Relaxed point defects in Cu2PAgSe4 (I-4)

Each is one defect in a periodic cell, named by the atoms that it adds and removes. Nearby atoms may have rearranged, and its site needn't be the most stable one. Unless it was free, the lattice is the bulk crystal's, which may come from another functional.

Ag in place of one Se atom (Ag7Cu12P6Se23, charge +1), loosely relaxed in r2SCAN:
48
Lattice="2.7889 -8.3666 -5.6357 2.7889 8.3666 -5.6357 8.3666 -2.7889 5.6357" pbc="T T T"
Cu 5.583 -0.04 -11.195
Cu 5.519 -2.966 -8.56
Cu 5.481 2.601 -8.489
Ag 8.278 -0.161 -8.422
Se 4.31 -4.271 -6.951
Se 6.662 -1.531 -7.014
Se 4.246 1.206 -7.036
Cu 8.269 -2.907 -5.801
P 5.616 -0.012 -5.653
Cu 2.858 2.648 -5.703
P 5.576 -5.616 -5.648
Cu 2.914 -2.774 -5.598
P 5.603 5.562 -5.615
Ag 7.716 1.012 -4.822
Se 9.537 -1.116 -4.493
Se 6.97 -4.361 -4.357
Se 4.186 4.233 -4.406
Se 4.219 -6.862 -4.322
Se 12.511 -4.359 -4.295
Se 4.227 -1.246 -4.309
Ag 10.86 -2.763 -3.015
Cu 8.33 -5.514 -2.772
Ag 5.502 -2.929 -2.763
Cu 2.79 -0.055 -2.824
Cu 8.731 -0.2 -2.535
Ag 5.426 3.078 -2.545
Se 7.041 -6.96 -1.353
Se 3.911 -4.338 -1.291
Se 7.131 -1.454 -1.342
Se 1.587 -1.423 -1.263
Se 4.014 1.334 -1.323
Se 7.254 4.254 -1.302
Se 9.564 -9.747 -1.211
Se 9.635 -4.214 -1.245
Se 9.708 1.438 -1.238
Cu 5.894 -5.108 -0.35
Cu 5.643 0.004 -0.066
P 8.392 -8.272 0.003
P 8.465 -2.744 0
P 8.363 2.771 0.026
Se 9.827 -7.138 1.292
Se 7.068 -3.919 1.335
Se 4.226 -1.538 1.264
Se 9.822 -1.535 1.337
Se 6.916 1.582 1.3
Ag 8.43 -5.574 2.779
Cu 5.621 -2.683 2.77
Ag 8.274 -0.042 2.771

Ag in place of one Se atom (Ag7Cu12P6Se23, charge -1), relaxed in r2SCAN:
48
Lattice="2.7889 -8.3666 -5.6357 2.7889 8.3666 -5.6357 8.3666 -2.7889 5.6357" pbc="T T T"
Cu 5.616 -0.012 -11.201
Cu 5.567 -3.068 -8.612
Ag 8.248 -0.14 -8.489
Cu 5.488 2.711 -8.474
Se 6.651 -1.565 -7.065
Se 4.239 -4.262 -7.006
Se 4.211 1.303 -7.031
P 5.573 -5.588 -5.729
Cu 8.323 -2.767 -5.676
P 5.5 -0.079 -5.705
P 11.086 0.027 -5.58
P 5.605 5.557 -5.558
Cu 2.948 2.757 -5.504
Ag 7.596 0.994 -4.975
Se 6.949 -4.33 -4.389
Se 4.102 -1.355 -4.389
Se 4.174 -6.808 -4.329
Se 12.589 -4.337 -4.265
Se 9.528 -1.095 -4.292
Se 4.452 4.122 -4.167
Ag 10.94 -2.814 -2.943
Ag 6.324 2.19 -2.947
Cu 8.26 -5.559 -2.83
Ag 5.552 -2.84 -2.79
Cu 2.891 -0.039 -2.799
Ag 11.172 2.791 -2.786
Cu 8.316 5.629 -2.767
Cu 8.316 0.262 -2.608
Se 4.159 1.485 -1.498
Se 7.123 -1.321 -1.368
Se 6.991 -6.964 -1.313
Se 3.957 -4.24 -1.306
Se 9.554 -4.247 -1.292
Se 7.121 4.167 -1.289
Se 9.519 -9.765 -1.186
Se 1.612 -1.401 -1.245
Se 9.722 1.427 -1.119
Cu 5.844 -5.138 -0.218
Cu 11.121 -5.63 -0.067
Cu 5.591 0.109 -0.117
P 8.432 -2.721 -0.006
P 8.396 2.844 0.044
Se 9.737 -7.128 1.304
Se 4.272 -1.505 1.263
Se 6.939 1.59 1.304
Se 7.049 -3.907 1.374
Se 9.857 -1.551 1.362
Ag 8.231 -0.12 2.756

Ag in place of one Se atom (Ag7Cu12P6Se23, charge -3), loosely relaxed in r2SCAN:
48
Lattice="2.7889 -8.3666 -5.6357 2.7889 8.3666 -5.6357 8.3666 -2.7889 5.6357" pbc="T T T"
Cu 5.576 -3.056 -8.603
Cu 5.521 2.698 -8.531
Ag 8.41 0.003 -8.356
Se 6.696 -1.54 -7.113
Se 4.245 -4.272 -7.024
Se 4.294 1.324 -7.017
P 5.557 -5.609 -5.737
Cu 8.302 -2.788 -5.737
P 5.575 -0.089 -5.685
Cu 2.921 2.728 -5.574
Cu 2.882 8.199 -5.507
Ag 7.696 0.917 -4.839
Se 4.205 -6.857 -4.353
Se 6.906 -4.277 -4.433
Se 4.103 -1.355 -4.44
Se 9.602 -1.207 -4.39
Se 12.545 -4.376 -4.226
Se 4.406 4.152 -4.25
Ag 6.233 2.362 -3.105
Cu 8.101 -5.526 -2.811
Ag 5.547 -2.76 -2.784
Ag 10.954 -2.809 -2.829
Cu 2.902 -0.024 -2.846
Cu 8.3 5.688 -2.687
Cu 8.641 -0.007 -2.567
Se 4.204 1.46 -1.526
Se 9.526 -4.301 -1.277
Se 3.939 -4.194 -1.318
Se 1.568 -1.344 -1.281
Se 7.113 -1.279 -1.325
Se 7.085 4.153 -1.311
Se 9.786 -10.018 -1.16
Se 6.673 -6.574 -1.182
Se 9.816 1.429 -1.183
P 8.335 -8.419 -0.243
Cu 11.102 -5.694 -0.042
P 2.784 -2.764 0.009
P 8.423 -2.744 -0.001
Cu 5.544 0.105 -0.045
P 8.35 2.8 0.043
Cu 5.591 -4.961 0.07
Se 9.716 -7.232 1.234
Se 4.24 -1.494 1.313
Se 9.851 -1.526 1.342
Se 6.831 1.589 1.395
Se 7.057 -3.843 1.461
Ag 8.46 -5.607 2.733
Ag 8.17 -0.128 2.761

Cu in place of one Se atom (Ag6Cu13P6Se23, charge +1), loosely relaxed in r2SCAN:
48
Lattice="2.7889 -8.3666 -5.6357 2.7889 8.3666 -5.6357 8.3666 -2.7889 5.6357" pbc="T T T"
Cu 5.608 -0.061 -11.174
Cu 5.464 -2.986 -8.608
Cu 5.475 2.712 -8.465
Ag 8.25 -0.108 -8.387
Se 6.678 -1.626 -7.068
Se 4.28 1.2 -7.101
Se 4.297 -4.275 -6.938
Cu 8.266 -2.976 -5.764
P 5.719 0.01 -5.756
Cu 7.882 0.578 -5.686
Cu 2.846 2.588 -5.705
P 5.558 -5.624 -5.626
Cu 2.939 -2.711 -5.61
P 5.594 5.561 -5.6
Se 9.433 -0.999 -4.5
Se 4.312 -1.18 -4.35
Se 4.17 4.212 -4.421
Se 4.167 -6.835 -4.293
Se 6.922 -4.342 -4.318
Se 12.468 -4.321 -4.249
Ag 10.745 -2.697 -3.002
Cu 8.374 -5.499 -2.853
Ag 5.479 -2.843 -2.755
Cu 2.845 -0.074 -2.82
Cu 8.851 -0.309 -2.378
Ag 5.31 3.247 -2.413
Se 7.07 -6.934 -1.339
Se 3.936 -4.283 -1.274
Se 7.134 -1.452 -1.275
Se 1.596 -1.41 -1.257
Se 4.014 1.355 -1.302
Se 7.275 4.248 -1.281
Se 9.58 -9.739 -1.174
Se 9.6 -4.222 -1.239
Se 9.751 1.454 -1.191
Cu 5.849 -5.199 -0.268
P 8.427 -8.263 0.04
P 8.422 -2.778 0.046
Cu 5.605 0.008 0.016
P 8.375 2.769 0.048
Se 9.835 -7.064 1.294
Se 4.199 -1.527 1.311
Se 6.936 1.543 1.318
Se 7.007 -3.939 1.369
Se 9.833 -1.577 1.355
Ag 8.414 -5.554 2.791
Cu 5.622 -2.639 2.815
Ag 8.295 -0.085 2.788

Cu in place of one Se atom (Ag6Cu13P6Se23, charge -1), loosely relaxed in r2SCAN:
48
Lattice="2.7889 -8.3666 -5.6357 2.7889 8.3666 -5.6357 8.3666 -2.7889 5.6357" pbc="T T T"
Cu 5.556 -3.057 -8.631
Ag 8.289 -0.111 -8.487
Cu 5.566 2.758 -8.464
Se 6.677 -1.579 -7.112
Se 4.251 -4.245 -6.978
Se 4.343 1.311 -6.995
P 5.569 -5.587 -5.72
Cu 8.274 -2.773 -5.65
P 5.623 -0.11 -5.69
P 11.059 0.019 -5.619
P 5.619 5.549 -5.604
Cu 2.803 8.326 -5.596
Cu 3.028 2.727 -5.46
Cu 8.378 2.797 -5.537
Cu 7.542 0.585 -4.834
Se 4.174 -6.822 -4.378
Se 4.089 -1.271 -4.405
Se 6.918 -4.339 -4.348
Se 9.465 -1.09 -4.319
Se 12.562 -4.317 -4.225
Se 4.498 4.159 -4.164
Ag 6.909 2.54 -3.376
Ag 10.968 -2.738 -2.865
Cu 8.255 -5.585 -2.825
Ag 5.499 -2.756 -2.843
Cu 8.243 5.535 -2.794
Cu 2.849 0.006 -2.745
Cu 8.392 0.331 -2.583
Se 4.105 1.586 -1.475
Se 7.122 -1.293 -1.385
Se 6.999 -6.963 -1.302
Se 4.03 -4.223 -1.29
Se 9.497 -4.19 -1.302
Se 1.567 -1.444 -1.292
Se 9.454 -9.813 -1.227
Se 7.058 4.116 -1.249
Se 9.785 1.45 -1.059
Cu 5.572 0.161 -0.118
Cu 11.083 -5.579 -0.018
P 8.381 -2.681 -0.002
P 8.399 2.838 0.067
Se 4.251 -1.497 1.229
Se 9.724 -7.16 1.296
Se 6.928 -3.937 1.259
Se 6.956 1.591 1.327
Se 9.833 -1.52 1.357
Ag 8.288 -5.552 2.733
Ag 8.221 -0.121 2.812

Cu in place of one Se atom (Ag6Cu13P6Se23, charge -3), loosely relaxed in r2SCAN:
48
Lattice="2.7889 -8.3666 -5.6357 2.7889 8.3666 -5.6357 8.3666 -2.7889 5.6357" pbc="T T T"
Cu 5.558 -3.071 -8.643
Ag 8.384 -0.029 -8.425
Se 6.69 -1.571 -7.164
Se 4.237 -4.255 -7.007
Se 4.342 1.341 -7.023
P 5.554 -5.577 -5.729
Cu 8.312 -2.697 -5.688
P 5.679 -0.068 -5.731
Cu 2.986 2.754 -5.512
Cu 2.83 8.232 -5.518
Cu 8.287 3.049 -5.188
Cu 7.61 0.703 -4.901
Se 4.203 -6.815 -4.382
Se 6.897 -4.251 -4.427
Se 4.113 -1.226 -4.443
Se 9.509 -1.041 -4.352
Se 12.514 -4.339 -4.177
Se 4.475 4.161 -4.204
Ag 6.593 2.349 -3.229
Cu 2.822 -5.578 -2.829
Cu 8.013 -5.508 -2.75
Ag 5.459 -2.738 -2.827
Ag 10.909 -2.716 -2.83
Cu 2.819 0.031 -2.805
Cu 8.286 5.639 -2.671
Cu 8.352 0.345 -2.621
Se 4.113 1.559 -1.481
Se 7.092 -1.264 -1.359
Se 9.455 -4.227 -1.276
Se 7.042 4.151 -1.263
Se 6.589 -6.641 -1.156
Se 4.128 -4.285 -1.215
Se 1.552 -1.326 -1.236
Se 9.719 -9.982 -1.143
Se 9.748 1.451 -1.084
P 8.291 -8.34 -0.193
Cu 5.543 0.143 -0.054
Cu 11.092 -5.608 0.005
P 2.845 -2.806 -0.012
P 8.352 -2.7 0.024
P 8.336 2.844 0.083
Se 9.731 -7.186 1.279
Se 4.259 -1.509 1.303
Se 9.807 -1.471 1.335
Se 6.827 1.647 1.401
Se 7.048 -3.874 1.469
Ag 8.458 -5.621 2.833
Ag 8.116 -0.098 2.791

Cu in place of one P atom (Ag6Cu13P5Se24, charge -4), loosely relaxed in r2SCAN:
48
Lattice="2.7889 -8.3666 -5.6357 2.7889 8.3666 -5.6357 8.3666 -2.7889 5.6357" pbc="T T T"
Cu 5.556 0.033 -11.154
Ag 8.326 -0.068 -8.511
Cu 5.665 -2.804 -8.432
Cu 5.454 2.839 -8.44
Se 4.326 -4.164 -6.959
Se 6.874 -1.455 -6.978
Se 4.244 1.456 -7.032
Cu 8.343 -2.794 -5.745
Cu 5.564 0.035 -5.662
Cu 2.848 2.782 -5.697
P 5.56 -5.555 -5.63
Cu 2.829 -2.688 -5.571
P 11.11 0.005 -5.63
Cu 8.392 2.745 -5.559
P 5.582 5.547 -5.62
Se 9.7 -1.253 -4.384
Se 4.196 4.302 -4.35
Se 7.006 -4.314 -4.333
Se 4.14 -1.267 -4.265
Se 7.037 1.308 -4.292
Se 4.123 -6.767 -4.248
Se 12.59 -4.351 -4.224
Cu 8.38 0.054 -2.871
Cu 8.371 -5.572 -2.839
Ag 5.516 -2.809 -2.797
Ag 11.106 -2.771 -2.817
Cu 2.768 -0.096 -2.773
Ag 5.589 2.733 -2.81
Ag 11.151 2.729 -2.826
Se 7.121 -6.972 -1.36
Se 7.164 -1.365 -1.392
Se 9.582 -9.787 -1.285
Se 3.989 -4.238 -1.26
Se 9.574 -4.183 -1.284
Se 3.996 1.361 -1.33
Se 9.604 1.369 -1.252
Se 7.152 4.177 -1.28
Se 1.491 -1.4 -1.222
Cu 5.615 0.007 -0.081
P 8.401 -2.733 0.007
P 8.413 2.808 0.004
Se 9.795 -7.069 1.203
Se 6.978 -4.039 1.275
Se 4.258 -1.548 1.265
Se 9.849 -1.538 1.334
Se 6.965 1.555 1.27
Cu 5.596 -2.816 2.806
Ag 8.347 -0.043 2.796

Cu in place of one P atom (Ag6Cu13P5Se24, charge -3, atomic moments summing to 0.8 μB), relaxed in r2SCAN:
48
Lattice="2.7889 -8.3666 -5.6357 2.7889 8.3666 -5.6357 8.3666 -2.7889 5.6357" pbc="T T T"
Cu 5.551 0.04 -11.143
Ag 8.338 -0.068 -8.503
Cu 5.462 2.829 -8.474
Cu 5.666 -2.809 -8.428
Se 6.847 -1.43 -6.995
Se 4.288 1.426 -7.037
Se 4.32 -4.174 -6.949
Cu 8.338 -2.775 -5.741
P 11.119 0.012 -5.652
Cu 2.862 2.763 -5.7
P 5.561 -5.553 -5.636
Cu 2.808 -2.69 -5.576
Cu 5.6 0.044 -5.607
P 5.577 5.551 -5.62
Cu 8.44 2.767 -5.54
Se 9.685 -1.245 -4.388
Se 4.153 -6.765 -4.26
Se 6.986 -4.308 -4.34
Se 4.122 -1.27 -4.271
Se 7.084 1.324 -4.281
Se 4.19 4.287 -4.331
Se 12.583 -4.373 -4.237
Ag 11.125 -2.747 -2.854
Cu 8.391 0.044 -2.852
Cu 8.367 -5.557 -2.849
Ag 5.485 -2.816 -2.786
Cu 2.746 -0.108 -2.771
Ag 5.589 2.713 -2.804
Ag 11.143 2.736 -2.82
Cu 8.369 5.556 -2.835
Se 7.129 -6.971 -1.356
Se 7.154 -1.381 -1.384
Se 9.577 -9.786 -1.287
Se 9.578 -4.168 -1.309
Se 3.972 1.361 -1.32
Se 7.142 4.175 -1.292
Se 3.971 -4.245 -1.239
Se 1.483 -1.413 -1.213
Se 9.612 1.367 -1.243
Cu 5.614 0.012 -0.076
P 8.404 -2.735 -0.012
P 8.399 2.802 0.008
Se 9.776 -7.074 1.207
Se 6.999 -4.005 1.284
Se 4.247 -1.547 1.26
Se 9.849 -1.543 1.317
Se 6.963 1.553 1.277
Ag 8.36 -0.051 2.788

P in place of one Se atom (Ag6Cu12P7Se23, charge -1), relaxed in r2SCAN:
48
Lattice="2.7889 -8.3666 -5.6357 2.7889 8.3666 -5.6357 8.3666 -2.7889 5.6357" pbc="T T T"
Cu 5.56 -2.774 -8.438
Ag 8.338 -0.057 -8.433
Cu 5.558 2.778 -8.445
Se 4.335 -4.202 -6.954
Se 6.774 -1.394 -6.902
Se 4.359 1.389 -6.921
Cu 2.825 -8.335 -5.623
P 5.587 -5.556 -5.633
Cu 2.829 -2.731 -5.63
Cu 8.401 -2.728 -5.638
Cu 2.838 2.835 -5.631
P 5.706 0.129 -5.519
Cu 8.264 2.691 -5.549
Se 4.198 -6.8 -4.317
Se 7.001 -4.32 -4.334
Se 12.579 -4.331 -4.344
Se 4.21 -1.2 -4.337
Se 9.794 -1.209 -4.319
P 7.025 1.248 -4.324
Se 4.198 4.382 -4.311
Ag 5.611 2.615 -2.963
Cu 8.265 0.058 -2.919
Cu 8.358 -5.586 -2.827
Ag 5.543 -2.804 -2.808
Ag 11.161 -2.82 -2.801
Cu 2.793 -0.007 -2.827
Ag 11.114 2.737 -2.817
Cu 8.346 5.547 -2.82
Se 9.578 -9.79 -1.293
Se 7.144 -6.985 -1.308
Se 3.984 -4.181 -1.285
Se 9.562 -4.186 -1.294
Se 1.547 -1.395 -1.325
Se 7.153 -1.379 -1.337
Se 4.006 1.409 -1.305
Se 9.554 1.364 -1.288
Se 7.093 4.149 -1.329
P 8.38 -8.352 -0.006
P 2.791 -2.765 0.001
P 8.351 -2.776 0.001
Cu 5.614 0.034 -0.001
P 8.371 2.812 -0.019
Se 9.807 -7.115 1.283
Se 6.938 -4.05 1.276
Se 9.79 -1.555 1.285
Se 4.222 -1.532 1.292
Se 6.99 1.572 1.303
Ag 8.344 -0.06 2.799

P in place of one Ag atom (Ag5Cu12P7Se24, charge +2), loosely relaxed in r2SCAN:
48
Lattice="2.7889 -8.3666 -5.6357 2.7889 8.3666 -5.6357 8.3666 -2.7889 5.6357" pbc="T T T"
Cu 5.614 -2.853 -8.525
Ag 8.238 0.047 -8.474
Cu 5.455 2.813 -8.413
Se 4.251 1.294 -7.068
Se 4.432 -4.24 -6.965
Se 6.743 -1.411 -6.961
Cu 2.813 -2.864 -5.655
Cu 8.314 -2.839 -5.715
P 5.475 -0.04 -5.724
Cu 2.955 2.799 -5.664
P 5.648 -5.568 -5.593
P 11.024 0.013 -5.632
Se 4.29 4.462 -4.466
Se 4.136 -6.724 -4.382
Se 12.582 -4.343 -4.353
Se 4.191 -1.287 -4.382
Se 9.575 -1.207 -4.367
Se 7.066 -4.382 -4.296
Se 7.066 1.525 -3.982
Ag 10.956 -2.876 -2.964
Cu 2.961 0.129 -2.915
Cu 8.195 5.538 -2.945
Cu 8.38 -5.719 -2.81
Ag 5.6 -2.821 -2.828
P 5.538 2.762 -2.751
Cu 8.402 0.071 -2.688
Se 1.584 -1.206 -1.451
Se 6.967 4.12 -1.479
Se 9.352 -9.885 -1.258
Se 7.003 -6.936 -1.262
Se 9.594 -4.254 -1.271
Se 3.973 -4.149 -1.327
Se 7.18 -1.425 -1.294
Se 4.228 1.25 -1.214
Se 9.704 1.413 -1.232
P 2.779 -2.617 -0.15
P 8.454 -2.763 0.002
Cu 5.549 -5.429 0.109
Cu 5.762 -0.035 0.13
P 8.427 2.65 0.121
Se 9.716 -7.152 1.274
Se 7.019 -3.923 1.31
Se 4.131 -1.462 1.266
Se 9.858 -1.452 1.275
Se 7.137 1.408 1.495
Ag 8.389 -5.529 2.793
Ag 8.42 -0.351 3.098
Cu 8.386 -2.711 5.576
